Relaxed structures from a DFT study of a Ga dangling bond (backed by three N) near the interface of SiO2 on the polar faces of Al0.25Ga0.75N

They can include metastable forms and reference structures, such as a clean host or a free molecule. Learned potentials proposed many of the starting structures, and made any amorphous part.

A reaction's end (Al20Ga59H7N75O73Si33, net moment 1 μB), relaxed in r2SCAN:
267
Lattice="11.4786 0 0 -0.4415 11.4701 0 0.8757 -0.6175 24.9292" pbc="T T T"
N 2.288 8.828 0.441
N 8.484 7.164 0.485
N 4.612 11.049 0.581
N 9.392 4.143 0.68
N 6.231 4.88 0.743
N 3.284 5.704 0.715
N 0.149 6.434 0.699
N 5.412 7.918 0.68
N 1.022 3.38 0.844
N 10.743 9.551 0.839
N 7.773 10.311 0.838
N 1.867 0.402 0.861
N 10.363 1.12 0.927
N 7.214 1.89 0.865
N 4.122 2.683 0.95
Ga 10.281 7.7 1.229
Ga 4.084 9.286 1.212
Ga 6.781 0.07 1.348
Ga 3.732 0.834 1.308
Ga 11.143 4.686 1.334
Ga 8.021 5.394 1.251
Ga 1.91 7.019 1.263
Ga 7.209 8.501 1.304
Al 1.04 10.053 1.278
Ga 9.002 2.379 1.404
Ga 2.775 3.961 1.423
Al 5.009 6.161 1.372
Al 9.474 10.842 1.433
Al 0.582 1.643 1.457
Ga 5.899 3.156 1.497
N 8.023 5.436 3.24
N 1.961 7.001 3.25
N 10.263 7.709 3.207
N 4.096 9.213 3.215
N 1.089 9.971 3.195
N 6.763 0.075 3.298
N 3.714 0.84 3.282
N 0.616 1.631 3.32
N 8.963 2.392 3.347
N 11.159 4.676 3.28
N 4.996 6.206 3.273
N 7.148 8.472 3.253
N 9.433 10.782 3.306
N 5.898 3.193 3.409
N 2.796 3.984 3.355
Ga 1.938 0.314 3.877
Ga 10.313 1.11 3.928
Ga 4.109 2.64 3.943
Ga 1.02 3.423 3.944
Ga 9.38 4.197 3.921
Al 6.307 4.963 3.918
Al 3.252 5.735 3.902
Ga 0.152 6.469 3.869
Ga 8.504 7.21 3.89
Al 5.412 7.975 3.863
Al 2.371 8.748 3.876
Ga 10.771 9.488 3.86
Ga 7.65 10.261 3.913
Ga 4.561 11.007 3.916
Ga 7.198 1.86 3.965
N 1.925 0.323 5.824
N 6.311 4.96 5.814
N 3.222 5.741 5.803
N 0.172 6.437 5.842
N 8.511 7.232 5.844
N 5.401 8.013 5.776
N 2.393 8.726 5.8
N 10.763 9.497 5.81
N 10.306 1.097 5.863
N 7.178 1.824 5.902
N 4.101 2.635 5.884
N 0.983 3.43 5.875
N 9.429 4.2 5.868
N 7.611 10.296 5.871
N 4.586 10.993 5.884
Al 11.171 4.683 6.449
Al 1.916 6.969 6.409
Ga 9.42 10.765 6.447
Al 6.753 0.073 6.481
Ga 3.687 0.826 6.477
Ga 0.604 1.608 6.469
Ga 8.969 2.383 6.454
Ga 5.884 3.173 6.487
Ga 2.769 3.948 6.456
Ga 8.066 5.449 6.512
Ga 4.996 6.233 6.503
Ga 10.292 7.727 6.457
Ga 7.162 8.493 6.492
Al 4.126 9.239 6.451
Ga 1.045 10.011 6.456
N 11.171 4.649 8.332
N 1.92 6.945 8.3
N 6.747 0.091 8.379
N 3.657 0.868 8.437
N 0.636 1.559 8.415
N 8.965 2.367 8.374
N 5.85 3.21 8.443
N 2.799 3.906 8.393
N 10.264 7.75 8.407
N 4.16 9.212 8.368
N 1.053 10.067 8.425
N 9.426 10.749 8.387
N 8.02 5.425 8.465
N 5.045 6.231 8.498
N 7.12 8.467 8.458
Al 4.102 2.662 8.943
Ga 0.124 6.447 8.936
Ga 2.364 8.723 8.934
Al 1.938 0.344 9.037
Ga 10.296 1.085 8.974
Ga 7.195 1.893 9.022
Ga 1.021 3.375 9.031
Ga 9.404 4.15 9.011
Ga 3.25 5.681 9.044
Ga 7.645 10.265 9.003
Ga 4.549 11.02 9.021
Al 6.303 4.935 9.132
Ga 8.498 7.221 9.098
Al 5.409 7.992 9.15
Ga 10.761 9.514 9.075
N 4.073 2.701 10.787
N 0.154 6.452 10.845
N 10.287 1.101 10.882
N 9.416 4.086 10.926
N 2.344 8.653 10.867
N 7.678 10.275 10.923
N 1.968 0.358 10.989
N 7.246 1.898 10.971
N 0.983 3.287 10.982
N 3.192 5.705 11.016
N 8.495 7.217 11.043
N 4.52 11.002 11.019
N 6.298 4.911 11.096
N 5.331 8.066 11.145
N 10.806 9.555 11.101
Al 1.853 6.925 11.319
Ga 6.779 0.101 11.523
Ga 3.773 0.967 11.462
Ga 11.182 4.652 11.491
Ga 9.415 10.816 11.546
Al 0.539 1.52 11.555
Al 9.009 2.353 11.557
Ga 5.813 3.064 11.589
Ga 1.162 10.018 11.566
Ga 2.741 3.877 11.652
Ga 8.139 5.385 11.658
Ga 10.309 7.697 11.749
Ga 7.201 8.528 11.694
Al 3.929 9.312 11.661
Ga 4.961 6.2 11.792
O 5.121 2.018 13.06
O 2.702 9.705 13.123
O 11.72 0.954 13.18
H 2.77 3.786 13.176
O 11.376 5.172 13.239
H 1.253 6.491 13.2
H 1.85 6.995 13.246
O 6.948 -0.065 13.294
O 9.318 2.144 13.253
O 8.678 5.224 13.377
O 7.536 8.916 13.461
O 4.988 6.074 13.628
O 9.093 11.046 13.749
Si 10.305 1.092 13.961
Si 7.508 10.413 14.045
Si 10.067 5.258 14.178
Si 5.257 2.324 14.66
O 3.37 7.763 14.744
Si 3.041 9.333 14.716
O 6.419 3.478 14.785
O 4.383 10.177 14.924
Si 4.194 6.385 14.995
O 10.086 6.613 15.11
O 3.779 2.759 15.161
O 10.199 4.051 15.236
O 3.02 5.276 15.254
O 10.65 1.491 15.489
O 5.695 1.093 15.604
O 6.938 10.489 15.57
O 1.194 3.266 15.674
Si 2.726 3.784 15.828
O 1.891 9.592 15.826
O 7.795 5.613 15.907
Si 5.41 10.983 15.877
Si 11.107 2.981 16.006
Si 7.171 4.096 16.087
Si 8.978 6.711 16.277
O 5.115 6.57 16.35
O 8.658 8.303 16.523
O 8.194 3.024 16.736
O 10.932 9.7 16.662
O 5.992 4.272 17.194
Si 0.981 9.433 17.175
O 3.008 3.819 17.398
Si 9.485 9.428 17.366
O 4.931 10.611 17.367
O 10.679 3.079 17.576
O 8.616 10.773 17.648
Si 5.642 5.772 17.694
O 9.522 6.22 17.726
O 1.085 7.967 17.913
Si 9.123 2.986 18.077
O 1.456 10.567 18.253
O 6.971 6.309 18.501
O 4.429 5.659 18.747
Si 3.161 4.643 18.758
Si 5.398 -0.413 18.922
O 8.932 1.617 18.892
Si 8.488 5.811 18.913
O 9.891 8.938 18.861
Si 8.495 0.074 18.984
O 1.859 5.58 18.967
O 4.494 0.925 19.116
O 8.641 4.199 19.053
O 6.919 -0.003 19.2
Si 1.407 7.102 19.276
Si 1.704 -0.34 19.777
O 3.408 3.466 19.825
O 4.479 9.765 19.799
O 2.107 1.214 19.972
O 2.631 7.858 20.005
Si 3.593 1.885 20.085
Si 9.974 9.862 20.203
O 11.21 10.891 20.199
O 8.949 6.522 20.282
O 11.611 6.915 20.281
O 8.676 10.805 20.289
Si 3.296 9.143 20.726
O 2.177 10.308 20.826
Si 10.221 7.144 21.069
O 10.075 8.736 21.338
O 4.348 1.906 21.509
O 5.785 -0.261 22.081
O 3.654 8.675 22.247
Si 5.248 1.154 22.596
O 10.12 6.462 22.569
O 5.347 4.171 23.23
O 1.563 7.301 23.225
O 6.153 8.626 23.151
O 11.479 4.264 23.279
O 2.75 4.691 23.335
O 6.448 1.924 23.376
O 10.192 1.905 23.374
O 8.778 4.098 23.373
O 7.4 6.244 23.388
O 1.543 0.871 23.489
O 4.678 6.596 23.53
Si 2.698 8.375 23.545
Ga 6.012 10.363 23.521
O 8.199 -0.572 23.56
O 8.734 8.32 23.561
O 10.334 10.341 23.615
O 4.124 0.643 23.73
Ga 7.018 3.707 23.726
Ga 1.187 5.563 23.673
Si 8.958 6.734 23.673
O 1.992 9.853 23.667
Si 10.205 3.45 23.791
Si 4.2 5.063 23.842
Si 6.148 7.225 23.831
Ga 11.277 0.584 23.876
Si 2.71 -0.065 24.029
Si 8.86 9.847 23.994
H 1.927 2.75 24.748
H 11.564 9.028 24.747
H 8.051 1.245 24.768
H 5.091 2.108 24.866

A reaction's end (Al20Ga59H7N75O73Si33, net moment 1 μB), relaxed in r2SCAN:
267
Lattice="11.4786 0 0 -0.4415 11.4701 0 0.8757 -0.6175 24.9292" pbc="T T T"
N 2.287 8.83 0.433
N 8.482 7.167 0.488
N 4.611 11.052 0.575
N 9.391 4.146 0.674
N 6.232 4.883 0.737
N 3.284 5.706 0.708
N 0.148 6.436 0.692
N 5.412 7.922 0.674
N 1.022 3.383 0.837
N 10.742 9.554 0.832
N 7.772 10.315 0.833
N 1.866 0.405 0.854
N 10.362 1.123 0.922
N 7.214 1.893 0.86
N 4.122 2.686 0.944
Ga 10.282 7.703 1.226
Ga 4.083 9.289 1.205
Ga 6.78 0.074 1.343
Ga 3.731 0.837 1.301
Ga 11.143 4.688 1.329
Ga 8.02 5.395 1.251
Ga 1.909 7.021 1.256
Ga 7.207 8.505 1.302
Al 1.039 10.056 1.272
Ga 9.001 2.382 1.401
Ga 2.774 3.963 1.417
Al 5.009 6.163 1.366
Al 9.474 10.845 1.429
Al 0.582 1.646 1.452
Ga 5.899 3.159 1.493
N 8.024 5.439 3.237
N 1.962 7.003 3.241
N 10.263 7.712 3.202
N 7.149 8.475 3.249
N 4.096 9.217 3.206
N 1.089 9.975 3.187
N 6.763 0.079 3.293
N 3.714 0.844 3.274
N 0.616 1.635 3.315
N 8.963 2.396 3.343
N 2.796 3.987 3.349
N 11.158 4.679 3.274
N 4.997 6.209 3.265
N 9.434 10.786 3.301
N 5.898 3.197 3.404
Ga 1.938 0.318 3.87
Ga 10.313 1.114 3.923
Ga 4.109 2.644 3.938
Ga 1.02 3.428 3.941
Ga 9.382 4.201 3.921
Al 6.307 4.967 3.915
Al 3.252 5.738 3.895
Ga 0.152 6.471 3.863
Ga 8.505 7.213 3.886
Al 5.412 7.978 3.856
Al 2.371 8.752 3.867
Ga 10.771 9.491 3.855
Ga 7.65 10.265 3.908
Ga 4.561 11.011 3.909
Ga 7.198 1.864 3.961
N 1.927 0.328 5.816
N 6.312 4.964 5.81
N 3.224 5.745 5.793
N 0.173 6.439 5.833
N 8.513 7.235 5.84
N 5.403 8.016 5.766
N 2.394 8.729 5.788
N 10.763 9.5 5.802
N 10.307 1.102 5.857
N 7.18 1.829 5.897
N 4.102 2.639 5.878
N 0.984 3.436 5.873
N 9.432 4.205 5.869
N 7.612 10.3 5.865
N 4.587 10.998 5.875
Ga 8.97 2.388 6.449
Al 1.917 6.973 6.399
Al 4.127 9.242 6.441
Ga 1.048 10.013 6.445
Ga 9.421 10.768 6.439
Al 6.753 0.077 6.474
Ga 3.688 0.831 6.472
Ga 0.606 1.612 6.461
Ga 5.884 3.178 6.483
Ga 2.772 3.954 6.453
Al 11.174 4.691 6.452
Ga 8.066 5.453 6.509
Ga 4.995 6.238 6.499
Ga 10.297 7.728 6.453
Ga 7.162 8.496 6.486
N 11.177 4.66 8.342
N 1.919 6.947 8.282
N 6.749 0.096 8.371
N 3.659 0.873 8.432
N 0.637 1.563 8.407
N 8.967 2.375 8.372
N 5.852 3.215 8.44
N 2.803 3.912 8.388
N 10.273 7.751 8.401
N 4.166 9.215 8.351
N 1.056 10.069 8.407
N 9.427 10.756 8.378
N 8.02 5.429 8.465
N 5.044 6.236 8.489
N 7.124 8.47 8.451
Al 4.104 2.668 8.94
Ga 2.367 8.717 8.931
Al 1.938 0.342 9.022
Ga 10.298 1.09 8.965
Ga 7.195 1.897 9.017
Ga 1.031 3.376 9.016
Ga 9.404 4.157 9.002
Ga 0.146 6.465 8.955
Ga 7.645 10.269 8.992
Ga 4.55 11.018 9.011
Al 6.297 4.942 9.127
Ga 3.24 5.698 9.052
Ga 8.505 7.229 9.087
Al 5.409 7.995 9.141
Ga 10.768 9.519 9.055
N 4.077 2.7 10.788
N 2.357 8.663 10.839
N 10.291 1.105 10.875
N 9.422 4.093 10.935
N 0.156 6.469 10.871
N 7.679 10.28 10.912
N 1.958 0.357 10.973
N 7.252 1.904 10.966
N 0.984 3.295 10.98
N 3.194 5.709 11.002
N 8.515 7.23 11.031
N 4.525 11.005 11.007
N 6.303 4.919 11.094
N 5.338 8.068 11.135
N 10.807 9.555 11.063
Ga 3.762 0.956 11.426
Ga 11.192 4.669 11.404
Ga 6.779 0.105 11.515
Al 0.542 1.52 11.548
Al 1.872 6.955 11.521
Ga 1.17 10.001 11.538
Ga 9.42 10.813 11.516
Al 9.011 2.348 11.556
Ga 5.817 3.07 11.588
Ga 2.756 3.896 11.645
Ga 8.136 5.406 11.631
Ga 10.317 7.724 11.708
Ga 7.2 8.531 11.679
Al 3.925 9.31 11.656
Ga 4.944 6.207 11.791
O 5.154 2.049 13.069
O 2.733 9.716 13.118
O 11.726 0.967 13.179
H 2.747 3.762 13.169
H 10.456 7.792 13.234
O 6.951 -0.065 13.286
O 9.324 2.142 13.254
O 11.383 5.143 13.309
O 8.717 5.255 13.355
H 0.62 5.82 13.42
O 7.534 8.912 13.448
O 4.99 6.071 13.63
O 9.097 11.039 13.738
Si 10.308 1.078 13.955
Si 7.51 10.408 14.032
Si 10.001 5.246 14.272
Si 5.271 2.327 14.668
Si 3.038 9.327 14.711
O 6.429 3.486 14.825
O 3.384 7.767 14.798
O 4.372 10.185 14.948
Si 4.185 6.377 14.991
O 3.787 2.75 15.171
O 10.187 3.977 15.215
O 3.006 5.264 15.245
O 10.119 6.556 15.222
O 10.656 1.454 15.494
O 5.714 1.093 15.606
O 6.945 10.481 15.558
O 1.189 3.259 15.676
Si 2.731 3.774 15.828
O 1.869 9.596 15.809
O 7.827 5.579 15.938
Si 5.419 10.98 15.878
Si 11.113 2.935 16.019
Si 7.171 4.071 16.139
O 5.12 6.518 16.353
Si 8.973 6.697 16.356
O 8.649 8.286 16.553
O 10.911 9.701 16.67
O 8.201 2.998 16.775
Si 0.97 9.434 17.162
O 6.005 4.247 17.252
O 3.009 3.817 17.398
Si 9.473 9.427 17.386
O 4.969 10.617 17.379
O 10.683 3.068 17.584
Si 5.632 5.754 17.717
O 8.59 10.761 17.674
O 9.518 6.214 17.798
O 1.068 7.969 17.907
Si 9.133 2.969 18.113
O 1.444 10.568 18.243
O 6.965 6.292 18.529
Si 3.146 4.64 18.761
O 4.417 5.654 18.765
Si 5.4 -0.406 18.93
O 8.961 1.6 18.929
O 9.883 8.93 18.876
Si 8.488 0.065 19.018
O 1.844 5.58 18.951
Si 8.473 5.793 18.97
O 4.481 0.926 19.108
O 8.646 4.18 19.09
O 6.913 0.023 19.239
Si 1.395 7.102 19.267
Si 1.695 -0.344 19.769
O 3.383 3.463 19.828
O 4.473 9.767 19.797
O 2.097 1.209 19.97
O 2.623 7.855 19.994
Si 3.582 1.882 20.083
Si 9.973 9.854 20.218
O 11.2 10.894 20.192
O 8.933 6.511 20.333
O 11.602 6.903 20.277
O 8.666 10.782 20.315
Si 3.289 9.14 20.718
O 2.165 10.3 20.817
Si 10.227 7.138 21.089
O 10.093 8.73 21.351
O 4.347 1.906 21.501
O 5.779 -0.261 22.079
O 3.649 8.67 22.237
Si 5.246 1.156 22.592
O 10.138 6.463 22.591
O 6.152 8.627 23.143
O 5.347 4.173 23.224
O 1.559 7.303 23.219
O 11.482 4.257 23.273
O 2.749 4.696 23.327
O 6.448 1.926 23.367
O 10.188 1.904 23.37
O 8.779 4.099 23.365
O 7.403 6.246 23.386
O 1.54 0.872 23.481
O 4.681 6.598 23.523
Si 2.695 8.376 23.539
Ga 6.01 10.364 23.518
O 8.197 -0.571 23.555
O 8.733 8.321 23.558
O 10.331 10.344 23.61
O 4.12 0.651 23.725
Ga 7.018 3.71 23.721
Ga 1.184 5.564 23.668
Si 8.959 6.736 23.68
O 1.994 9.857 23.658
Si 10.204 3.45 23.786
Si 4.2 5.065 23.835
Si 6.15 7.227 23.825
Ga 11.275 0.586 23.873
Si 2.708 -0.061 24.023
Si 8.858 9.85 23.991
H 1.926 2.753 24.741
H 11.562 9.03 24.741
H 8.052 1.248 24.763
H 5.092 2.113 24.86

A reaction's end (Al20Ga59H7N75O73Si33, net moment 1 μB), relaxed in r2SCAN:
267
Lattice="11.4786 0 0 -0.4415 11.4701 0 0.8757 -0.6175 24.9292" pbc="T T T"
N 2.291 8.829 0.448
N 8.488 7.164 0.485
N 4.616 11.051 0.585
N 9.396 4.145 0.684
N 6.234 4.882 0.747
N 3.287 5.706 0.722
N 0.153 6.436 0.705
N 5.415 7.92 0.685
N 1.026 3.383 0.848
N 10.747 9.553 0.843
N 7.778 10.313 0.84
N 1.872 0.404 0.865
N 10.367 1.122 0.929
N 7.218 1.892 0.867
N 4.125 2.685 0.954
Ga 10.285 7.702 1.232
Ga 4.087 9.288 1.217
Ga 6.785 0.072 1.35
Ga 3.737 0.836 1.31
Ga 11.147 4.689 1.339
Ga 8.024 5.396 1.253
Ga 1.913 7.021 1.269
Ga 7.213 8.503 1.305
Al 1.044 10.056 1.282
Ga 9.006 2.38 1.406
Ga 2.778 3.963 1.428
Al 5.012 6.163 1.377
Al 9.478 10.844 1.436
Al 0.586 1.645 1.459
Ga 5.903 3.158 1.5
N 8.027 5.44 3.242
N 10.267 7.713 3.212
N 4.099 9.217 3.22
N 1.094 9.975 3.2
N 6.767 0.078 3.301
N 3.719 0.845 3.285
N 0.62 1.635 3.322
N 8.967 2.395 3.349
N 11.163 4.681 3.285
N 4.999 6.21 3.278
N 1.966 7.005 3.256
N 7.152 8.475 3.255
N 9.438 10.786 3.309
N 5.902 3.196 3.412
N 2.801 3.989 3.361
Ga 1.942 0.319 3.88
Ga 10.318 1.114 3.931
Ga 4.114 2.644 3.946
Ga 1.024 3.426 3.947
Ga 9.384 4.2 3.923
Al 6.311 4.967 3.921
Al 3.255 5.74 3.908
Ga 0.156 6.474 3.874
Ga 8.508 7.214 3.892
Al 5.416 7.98 3.865
Al 2.375 8.753 3.882
Ga 10.775 9.493 3.864
Ga 7.655 10.265 3.916
Ga 4.566 11.012 3.918
Ga 7.203 1.864 3.967
N 1.93 0.33 5.826
N 6.316 4.965 5.816
N 3.225 5.749 5.811
N 0.179 6.443 5.85
N 8.515 7.238 5.846
N 5.406 8.02 5.779
N 2.397 8.732 5.809
N 10.768 9.504 5.813
N 10.312 1.103 5.866
N 7.183 1.83 5.903
N 4.106 2.64 5.886
N 0.988 3.434 5.878
N 9.434 4.205 5.87
N 7.616 10.302 5.873
N 4.591 10.999 5.886
Al 11.176 4.687 6.449
Al 1.922 6.977 6.42
Al 6.758 0.079 6.484
Ga 3.69 0.832 6.481
Ga 0.609 1.613 6.475
Ga 8.974 2.388 6.457
Ga 5.889 3.178 6.489
Ga 2.774 3.952 6.457
Ga 8.071 5.454 6.513
Ga 5.003 6.24 6.505
Ga 10.295 7.735 6.458
Ga 7.167 8.499 6.495
Al 4.132 9.247 6.455
Ga 1.049 10.021 6.46
Ga 9.424 10.771 6.451
N 11.176 4.655 8.332
N 1.927 6.957 8.32
N 6.753 0.099 8.38
N 3.661 0.876 8.438
N 0.642 1.566 8.421
N 8.97 2.374 8.377
N 5.855 3.217 8.444
N 2.804 3.912 8.394
N 10.267 7.759 8.407
N 4.168 9.223 8.372
N 1.057 10.081 8.429
N 9.432 10.757 8.389
N 8.026 5.432 8.465
N 5.053 6.239 8.502
N 7.125 8.475 8.46
Al 4.107 2.666 8.945
Ga 0.117 6.452 8.928
Ga 2.372 8.75 8.932
Ga 10.302 1.092 8.979
Ga 7.2 1.9 9.024
Ga 1.025 3.383 9.036
Ga 9.409 4.157 9.013
Ga 3.265 5.679 9.037
Ga 7.65 10.274 9.004
Ga 4.554 11.034 9.029
Al 1.946 0.355 9.054
Al 6.311 4.941 9.134
Ga 8.501 7.228 9.099
Ga 10.767 9.522 9.083
Al 5.416 8.002 9.156
N 4.075 2.714 10.784
N 0.159 6.462 10.847
N 10.292 1.111 10.886
N 9.426 4.097 10.924
N 2.351 8.679 10.876
N 7.684 10.283 10.923
N 1.977 0.373 11.01
N 7.248 1.907 10.975
N 0.988 3.299 10.983
N 3.199 5.714 11.027
N 8.501 7.223 11.043
N 4.527 11.018 11.016
N 6.303 4.918 11.096
N 10.812 9.563 11.093
Al 1.867 6.942 11.205
N 5.336 8.076 11.152
Ga 6.785 0.107 11.523
Ga 3.791 0.986 11.504
Ga 11.191 4.661 11.509
Ga 9.421 10.824 11.544
Al 0.543 1.535 11.564
Al 9.011 2.367 11.555
Ga 5.811 3.071 11.584
Ga 1.162 10.036 11.597
Ga 2.742 3.882 11.66
Ga 8.145 5.39 11.659
Ga 7.21 8.535 11.696
Al 3.94 9.334 11.672
Ga 4.971 6.209 11.8
Ga 10.316 7.699 11.753
O 5.081 1.983 13.043
O 2.73 9.764 13.124
O 11.711 0.986 13.193
H 2.786 3.773 13.179
O 11.381 5.174 13.24
O 6.936 -0.078 13.295
O 9.3 2.161 13.252
O 8.677 5.221 13.376
O 7.557 8.919 13.462
O 4.997 6.045 13.629
O 9.086 11.064 13.74
H 11.355 9.191 13.822
Si 10.289 1.113 13.962
Si 7.513 10.416 14.046
H 0.124 9.855 14.062
Si 10.076 5.264 14.17
O 3.276 7.701 14.624
Si 5.224 2.282 14.65
Si 3.044 9.29 14.697
O 6.396 3.43 14.768
O 4.442 10.032 14.94
Si 4.15 6.367 14.961
O 10.07 6.623 15.099
O 3.752 2.722 15.161
O 10.189 4.066 15.244
O 3.01 5.237 15.246
O 10.616 1.498 15.496
O 5.637 1.028 15.572
O 6.957 10.495 15.575
O 1.172 3.243 15.684
Si 2.706 3.756 15.829
O 7.764 5.622 15.877
O 1.94 9.572 15.85
Si 5.409 10.93 15.874
Si 11.082 2.985 16.013
Si 7.14 4.102 16.054
O 5.055 6.608 16.326
Si 8.956 6.712 16.258
O 8.664 8.311 16.515
O 8.159 3.039 16.727
O 10.959 9.69 16.67
O 5.945 4.298 17.139
Si 1.007 9.414 17.186
O 2.986 3.8 17.4
Si 9.502 9.426 17.361
O 4.926 10.586 17.368
O 10.643 3.086 17.581
O 8.644 10.779 17.642
Si 5.605 5.795 17.655
O 9.488 6.211 17.708
O 1.096 7.948 17.92
Si 9.084 2.996 18.07
O 1.478 10.549 18.264
O 6.938 6.321 18.468
O 4.406 5.664 18.722
Si 3.153 4.63 18.753
Si 5.4 -0.44 18.922
O 8.89 1.624 18.88
Si 8.45 5.818 18.896
O 9.896 8.934 18.859
Si 8.499 0.069 18.974
O 8.594 4.206 19.048
O 1.849 5.559 18.988
O 4.508 0.907 19.122
O 6.926 -0.048 19.192
Si 1.399 7.083 19.287
Si 1.717 -0.35 19.784
O 3.429 3.456 19.818
O 4.476 9.741 19.801
O 2.119 1.206 19.971
O 2.615 7.842 20.029
Si 3.607 1.875 20.083
Si 9.979 9.86 20.199
O 11.223 10.881 20.201
O 8.919 6.532 20.262
O 11.59 6.902 20.275
O 8.692 10.817 20.282
Si 3.294 9.129 20.735
O 2.186 10.305 20.84
Si 10.197 7.139 21.055
O 10.063 8.732 21.333
O 4.355 1.902 21.51
O 5.791 -0.263 22.083
O 3.658 8.668 22.257
Si 5.254 1.151 22.598
O 10.1 6.453 22.553
O 5.347 4.169 23.237
O 1.561 7.303 23.234
O 6.156 8.625 23.156
O 11.478 4.271 23.283
O 2.751 4.69 23.342
O 6.453 1.923 23.379
O 10.199 1.907 23.377
O 8.779 4.096 23.38
O 7.398 6.243 23.393
O 1.548 0.872 23.493
O 4.679 6.595 23.536
Ga 6.017 10.362 23.524
O 8.203 -0.572 23.563
O 8.738 8.319 23.565
Si 2.699 8.374 23.553
O 10.338 10.341 23.616
O 4.13 0.641 23.733
Ga 7.019 3.707 23.73
Ga 1.19 5.565 23.679
Si 8.956 6.732 23.672
O 1.994 9.853 23.674
Si 10.208 3.451 23.795
Si 4.202 5.062 23.848
Si 6.149 7.225 23.837
Ga 11.281 0.584 23.878
Si 2.715 -0.065 24.032
Si 8.865 9.847 23.996
H 8.055 1.247 24.771
H 1.932 2.754 24.752
H 11.568 9.03 24.752
H 5.093 2.112 24.87
